Relaxed surfaces of Ni3CoPt2 (P2/m)

Miller indices refer to the conventional cell with roughly a = 4.5 Å, b = 2.6 Å, c = 6.3 Å, beta = 93.4°. A slab's termination, or an adsorbate's site, needn't be the most stable one. Unless it was free, the lattice is the bulk crystal's, which may come from another functional.

A (001) slab (2 Co, 6 Ni and 4 Pt atoms, net moment 9.6 μB), relaxed in RPBE:
12
Lattice="2.6853 0 0 0 4.508 0 0 0 24.8875" pbc="T T F"
Pt 0 1.497 7.118
Ni 1.343 3.741 7.189
Co 1.343 2.246 9.215
Ni 0 4.497 9.232
Ni 1.343 0.722 11.286
Pt 0 2.993 11.33
Pt 0 1.332 13.557
Ni 1.343 3.603 13.602
Co 1.343 2.08 15.672
Ni 0 4.337 15.656
Ni 1.343 0.584 17.698
Pt 0 2.828 17.77

A (001) slab with O added as an adsorbate (8 Co, 24 Ni, 1 O and 16 Pt atoms, net moment 38.5 μB), relaxed in RPBE with the first 24 atoms held:
49
Lattice="5.3705 4.508 0 -5.3705 4.508 0 0 0 24.8875" pbc="T T F"
Pt 0 1.497 5.868
Ni -4.028 3.741 5.939
Ni -1.343 3.741 5.939
Ni 1.343 3.741 5.939
Ni 4.028 3.741 5.939
Pt -2.685 6.006 5.868
Pt 0 6.006 5.868
Pt 2.685 6.006 5.868
Co -1.343 2.246 7.965
Co 1.343 2.246 7.965
Ni -2.685 4.497 7.982
Ni 0 4.497 7.982
Ni 2.685 4.497 7.982
Co -1.343 6.754 7.965
Co 1.343 6.754 7.965
Ni 0 9.005 7.982
Ni -4.028 5.231 10.036
Ni -1.343 5.231 10.036
Ni 1.343 5.231 10.036
Ni 4.028 5.231 10.036
Pt -2.685 2.993 10.08
Pt 0 2.993 10.08
Pt 2.685 2.993 10.08
Pt 0 7.501 10.08
Pt 0 1.318 12.307
Pt -2.688 5.825 12.308
Pt 0 5.822 12.293
Pt 2.688 5.825 12.308
Ni -4.028 3.587 12.358
Ni -1.341 3.588 12.366
Ni 1.341 3.588 12.366
Ni 4.028 3.587 12.358
Co -1.33 2.076 14.422
Co 1.33 2.076 14.422
Ni -2.722 4.34 14.428
Ni 0 4.315 14.422
Ni 2.722 4.34 14.428
Co -1.337 6.573 14.404
Co 1.337 6.573 14.404
Ni 0 8.832 14.415
Ni -1.354 5.052 16.424
Ni 1.354 5.052 16.424
Pt -2.714 2.806 16.501
Pt 2.714 2.806 16.501
Pt 0 7.239 16.506
Pt 0 2.868 16.572
Ni -4.02 5.047 16.565
Ni 4.02 5.047 16.565
O 0 1.136 17.721

A (001) slab with O added as an adsorbate (8 Co, 24 Ni, 1 O and 16 Pt atoms, net moment 38.7 μB), relaxed in RPBE with the first 24 atoms held:
49
Lattice="5.3705 4.508 0 -5.3705 4.508 0 0 0 24.8875" pbc="T T F"
Pt 0 1.497 5.868
Ni -4.028 3.741 5.939
Ni -1.343 3.741 5.939
Ni 1.343 3.741 5.939
Ni 4.028 3.741 5.939
Pt -2.685 6.006 5.868
Pt 0 6.006 5.868
Pt 2.685 6.006 5.868
Co -1.343 2.246 7.965
Co 1.343 2.246 7.965
Ni -2.685 4.497 7.982
Ni 0 4.497 7.982
Ni 2.685 4.497 7.982
Co -1.343 6.754 7.965
Co 1.343 6.754 7.965
Ni 0 9.005 7.982
Ni -4.028 5.231 10.036
Ni -1.343 5.231 10.036
Ni 1.343 5.231 10.036
Ni 4.028 5.231 10.036
Pt -2.685 2.993 10.08
Pt 0 2.993 10.08
Pt 2.685 2.993 10.08
Pt 0 7.501 10.08
Pt 0 1.331 12.304
Pt -2.684 5.838 12.314
Pt 0 5.835 12.297
Pt 2.684 5.838 12.314
Ni -4.024 3.599 12.355
Ni -1.347 3.598 12.362
Ni 1.347 3.598 12.362
Ni 4.024 3.599 12.355
Co -1.325 2.066 14.423
Co 1.325 2.066 14.423
Ni 0 4.343 14.395
Ni -2.716 4.358 14.427
Ni 2.716 4.358 14.427
Co -1.311 6.603 14.423
Co 1.311 6.603 14.423
Ni 0 8.833 14.394
Ni -1.343 5.094 16.428
Ni 1.343 5.094 16.428
Pt -2.665 2.821 16.495
Pt 2.665 2.821 16.495
Pt 0 2.881 16.504
Ni -3.995 5.101 16.565
Ni 3.995 5.101 16.565
Pt 0 7.259 16.604
O 0 0.007 17.696
